Relaxed structures from a DFT study of gaseous OMCTS; name: octamethylcyclotetrasiloxane

They can include metastable forms and fragments. An ion may have rearranged or come apart. Learned potentials proposed many of the starting structures.

The neutral form of the molecule with SMILES C[Si]1(C)O[Si](C)(C)O[Si](C)(C)O[Si](C)(C)O1 (8 C, 24 H, 4 O and 4 Si atoms, singlet), relaxed in ωB97X-D3(BJ):
40
pbc="F F F"
C 1.994 0.669 2.268
Si 2.003 -0.013 0.54
C 3.706 -0.437 -0.062
O 1.364 1.082 -0.506
Si 0.011 2.016 -0.487
C 0.437 3.702 0.16
C -0.679 2.054 -2.211
O -1.079 1.349 0.548
Si -2.014 -0.003 0.496
C -3.702 0.441 -0.133
C -2.046 -0.739 2.201
O -1.352 -1.065 -0.57
Si 0.001 -2 -0.549
C -0.439 -3.705 0.036
C 0.729 -1.986 -2.258
O 1.068 -1.366 0.528
H 2.617 1.575 2.339
H 0.967 0.933 2.567
H 2.381 -0.07 2.987
H 4.356 0.452 -0.065
H 3.662 -0.83 -1.09
H 4.171 -1.203 0.578
H 1.2 4.185 -0.471
H -0.452 4.352 0.184
H 0.835 3.631 1.184
H 0.057 2.461 -2.922
H -1.586 2.678 -2.261
H -0.944 1.036 -2.536
H -4.352 -0.446 -0.179
H -3.634 0.866 -1.147
H -4.182 1.187 0.52
H -1.026 -1.012 2.515
H -2.67 -1.646 2.229
H -2.45 -0.022 2.933
H -1.188 -4.168 -0.627
H 0.449 -4.356 0.061
H -0.86 -3.665 1.053
H 1.001 -0.958 -2.546
H 0.009 -2.37 -2.997
H 1.636 -2.609 -2.307

The cation of the molecule with SMILES C[Si]1(C)O[Si](C)(C)O[Si](C)(C)O[Si](C)(C)O1 (8 C, 24 H, 4 O and 4 Si atoms, charge +1, doublet), relaxed in ωB97X-D3(BJ):
40
pbc="F F F"
C 1.882 0.353 2.29
Si 2.121 0.007 0.152
C 3.953 -0.139 0.087
O 1.515 1.355 -0.415
Si 0.015 2.153 -0.413
C 0.32 3.837 0.267
C -0.622 2.105 -2.144
O -0.897 1.282 0.63
Si -1.962 0.019 0.477
C -3.563 0.598 -0.232
C -2.117 -0.762 2.15
O -1.267 -1.035 -0.583
Si -0.042 -2.099 -0.692
C -0.341 -3.619 0.307
C 0.372 -2.391 -2.465
O 1.315 -1.344 0.001
H 2.537 1.217 2.441
H 0.801 0.543 2.236
H 2.218 -0.611 2.69
H 4.438 0.793 0.406
H 4.214 -0.331 -0.968
H 4.307 -0.984 0.695
H 1.031 4.394 -0.363
H -0.62 4.409 0.304
H 0.724 3.791 1.29
H 0.093 2.58 -2.834
H -1.574 2.654 -2.219
H -0.795 1.071 -2.479
H -4.273 -0.239 -0.317
H -3.424 1.022 -1.238
H -4.02 1.368 0.408
H -1.143 -1.101 2.539
H -2.782 -1.639 2.11
H -2.542 -0.051 2.875
H -1.221 -4.158 -0.078
H 0.522 -4.301 0.254
H -0.528 -3.38 1.364
H 0.592 -1.446 -2.986
H -0.479 -2.865 -2.979
H 1.242 -3.058 -2.568

The neutral form of the molecule with SMILES C[Si]1O[Si](C)(C)O[Si](C)(C)O[Si](C)(C)O1 (7 C, 21 H, 4 O and 4 Si atoms, doublet), relaxed in ωB97X-D3(BJ):
36
pbc="F F F"
C -0.577 3.886 0.677
Si -0.205 2.114 1.158
O -1.477 1.164 0.728
Si -1.875 0.181 -0.537
C -3.607 -0.419 -0.254
C -1.672 1.118 -2.128
O -0.847 -1.097 -0.574
Si 0.078 -1.894 0.528
C -0.891 -2.177 2.087
C 0.66 -3.468 -0.262
O 1.379 -0.961 0.897
Si 2.116 0.325 0.195
C 3.689 0.66 1.117
C 2.389 0 -1.614
O 1.129 1.643 0.319
H -1.491 4.243 1.175
H -0.728 3.934 -0.415
H 0.257 4.551 0.946
H -3.674 -0.953 0.707
H -3.92 -1.109 -1.053
H -4.317 0.422 -0.226
H -0.64 1.491 -2.218
H -1.88 0.474 -2.997
H -2.355 1.982 -2.169
H -0.274 -2.68 2.848
H -1.229 -1.215 2.504
H -1.777 -2.802 1.895
H -0.19 -4.118 -0.523
H 1.217 -3.249 -1.187
H 1.326 -4.026 0.415
H 4.373 -0.201 1.053
H 3.475 0.849 2.18
H 4.205 1.542 0.708
H 2.836 0.875 -2.111
H 3.063 -0.859 -1.761
H 1.432 -0.227 -2.109

The cation of the molecule with SMILES C[Si]1O[Si](C)(C)O[Si](C)(C)O[Si](C)(C)O1 (7 C, 21 H, 4 O and 4 Si atoms, charge +1, singlet), relaxed in ωB97X-D3(BJ):
36
pbc="F F F"
C -1.466 4.001 -0.171
Si -0.852 2.288 -0.171
O -1.867 1.123 -0.372
Si -2.177 -0.571 -0.386
C -3.814 -0.777 0.424
C -2.095 -1.05 -2.166
O -0.997 -1.225 0.512
Si 0.559 -1.765 0.359
C 0.661 -3.135 -0.875
C 1.159 -2.24 2.041
O 1.418 -0.482 -0.236
Si 2.011 0.976 0.147
C 2.589 1.105 1.893
C 3.205 1.55 -1.129
O 0.673 2.054 0.044
H -1.509 4.363 0.871
H -0.771 4.653 -0.72
H -2.473 4.058 -0.607
H -4.091 -1.843 0.446
H -4.601 -0.234 -0.123
H -3.794 -0.414 1.462
H -2.873 -0.531 -2.748
H -2.26 -2.133 -2.278
H -1.115 -0.809 -2.606
H 0.013 -3.975 -0.58
H 1.693 -3.514 -0.937
H 0.364 -2.805 -1.882
H 2.231 -2.492 2.02
H 1.006 -1.437 2.777
H 0.614 -3.128 2.397
H 2.992 2.11 2.095
H 1.777 0.909 2.61
H 3.392 0.376 2.084
H 4.104 0.913 -1.115
H 2.771 1.493 -2.139
H 3.523 2.587 -0.941

The anion of the molecule with SMILES C[Si]1O[Si](C)(C)O[Si](C)(C)O[Si](C)(C)O1 (7 C, 21 H, 4 O and 4 Si atoms, charge -1, singlet), relaxed in ωB97X-D3(BJ):
36
pbc="F F F"
C 0.009 3.705 0.343
Si 0.606 2.025 1.088
O -0.967 1.303 1.342
Si -1.982 0.418 0.462
C -3.586 0.219 1.41
C -2.339 1.131 -1.23
O -1.415 -1.121 0.215
Si -0.004 -1.918 0.41
C 0.645 -1.685 2.139
C -0.345 -3.721 0.053
O 1.121 -1.43 -0.675
Si 1.866 0.025 -0.956
C 3.53 -0.035 -0.105
C 2.092 0.133 -2.811
O 0.956 1.252 -0.456
H -0.495 4.308 1.12
H -0.693 3.557 -0.498
H 0.874 4.286 -0.023
H -3.388 -0.23 2.397
H -4.293 -0.431 0.868
H -4.066 1.198 1.572
H -1.395 1.245 -1.783
H -3.013 0.47 -1.802
H -2.809 2.124 -1.147
H 1.573 -2.262 2.29
H 0.863 -0.62 2.324
H -0.097 -2.015 2.885
H -1.099 -4.123 0.749
H -0.728 -3.839 -0.974
H 0.574 -4.322 0.149
H 4.115 -0.911 -0.431
H 3.384 -0.085 0.985
H 4.11 0.877 -0.319
H 2.617 1.062 -3.086
H 2.672 -0.723 -3.194
H 1.11 0.135 -3.31

The neutral form of the molecule with SMILES [CH2][Si]1(C)O[Si](C)(C)O[Si](C)(C)O[Si](C)(C)O1 (8 C, 23 H, 4 O and 4 Si atoms, doublet), relaxed in ωB97X-D3(BJ):
39
pbc="F F F"
C -0.376 2.319 -2.04
Si 0.438 2.039 -0.412
C 1.266 3.569 0.225
O -0.667 1.562 0.71
Si -1.913 0.489 0.626
C -2.038 -0.358 2.275
C -3.467 1.38 0.145
O -1.582 -0.608 -0.552
Si -0.504 -1.841 -0.701
C 0.079 -1.875 -2.464
C -1.306 -3.429 -0.173
O 0.763 -1.563 0.309
Si 1.983 -0.461 0.319
C 3.49 -1.204 -0.468
C 2.268 0.063 2.077
O 1.536 0.832 -0.594
H -0.691 1.49 -2.683
H -0.62 3.317 -2.421
H 1.715 3.377 1.212
H 2.063 3.901 -0.458
H 0.541 4.39 0.336
H -1.102 -0.894 2.498
H -2.863 -1.088 2.283
H -2.216 0.371 3.081
H -3.336 1.867 -0.834
H -3.72 2.157 0.883
H -4.317 0.684 0.071
H 0.794 -2.697 -2.628
H 0.58 -0.928 -2.718
H -0.766 -2.014 -3.157
H -2.19 -3.648 -0.792
H -1.63 -3.365 0.877
H -0.605 -4.273 -0.262
H 3.277 -1.492 -1.51
H 3.814 -2.105 0.077
H 4.325 -0.486 -0.477
H 3.084 0.801 2.142
H 2.536 -0.8 2.708
H 1.356 0.521 2.49

The cation of the molecule with SMILES [CH2][Si]1(C)O[Si](C)(C)O[Si](C)(C)O[Si](C)(C)O1 (8 C, 23 H, 4 O and 4 Si atoms, charge +1, singlet), relaxed in ωB97X-D3(BJ):
39
pbc="F F F"
C -1.639 1.508 -1.991
Si -1.016 0.869 -0.398
C -3.138 1.853 -1.905
O -0.796 1.987 0.79
Si 0.855 1.886 0.911
C 1.768 3.331 0.254
C 1.451 1.173 2.492
O 0.758 0.645 -0.367
Si 1.454 -0.957 -0.482
C 3.224 -0.801 -0.018
C 1.109 -1.471 -2.216
O 0.594 -1.795 0.613
Si -1.053 -1.907 0.815
C -1.714 -3.386 -0.058
C -1.457 -1.807 2.609
O -1.633 -0.538 0.038
H -1.047 2.396 -2.268
H -1.458 0.75 -2.771
H -3.503 2.24 -2.867
H -3.74 0.967 -1.652
H -3.332 2.622 -1.141
H 2.836 3.092 0.125
H 1.697 4.171 0.964
H 1.359 3.662 -0.712
H 1.043 1.78 3.317
H 1.112 0.137 2.633
H 2.548 1.207 2.567
H 3.74 -0.065 -0.655
H 3.723 -1.773 -0.164
H 3.356 -0.52 1.036
H 1.467 -2.5 -2.379
H 1.62 -0.817 -2.938
H 0.03 -1.459 -2.438
H -2.813 -3.416 0.009
H -1.436 -3.385 -1.123
H -1.322 -4.309 0.397
H -1.123 -0.856 3.05
H -0.979 -2.631 3.162
H -2.545 -1.884 2.761

The anion of the molecule with SMILES [CH2][Si]1(C)O[Si](C)(C)O[Si](C)(C)O[Si](C)(C)O1 (8 C, 23 H, 4 O and 4 Si atoms, charge -1, singlet), relaxed in ωB97X-D3(BJ):
39
pbc="F F F"
C -0.453 2.224 -2.133
Si 0.393 1.97 -0.633
C 1.195 3.505 0.104
O -0.49 1.34 0.695
Si -1.856 0.473 0.695
C -2.084 -0.194 2.432
C -3.349 1.446 0.159
O -1.739 -0.835 -0.311
Si -0.519 -1.856 -0.685
C -0.032 -1.629 -2.465
C -1.113 -3.598 -0.36
O 0.768 -1.604 0.3
Si 1.959 -0.454 0.329
C 3.514 -1.272 -0.316
C 2.197 0.048 2.111
O 1.615 0.787 -0.644
H -0.892 1.439 -2.76
H -0.611 3.248 -2.494
H 1.573 3.293 1.118
H 2.037 3.843 -0.52
H 0.465 4.328 0.174
H -1.218 -0.817 2.708
H -2.994 -0.813 2.507
H -2.162 0.628 3.163
H -3.143 1.861 -0.839
H -3.535 2.284 0.851
H -4.252 0.813 0.122
H 0.773 -2.329 -2.744
H 0.322 -0.6 -2.63
H -0.893 -1.806 -3.129
H -2.009 -3.824 -0.96
H -1.374 -3.717 0.704
H -0.332 -4.335 -0.608
H 3.366 -1.585 -1.362
H 3.776 -2.162 0.28
H 4.364 -0.571 -0.29
H 3.028 0.768 2.202
H 2.425 -0.826 2.743
H 1.281 0.53 2.484
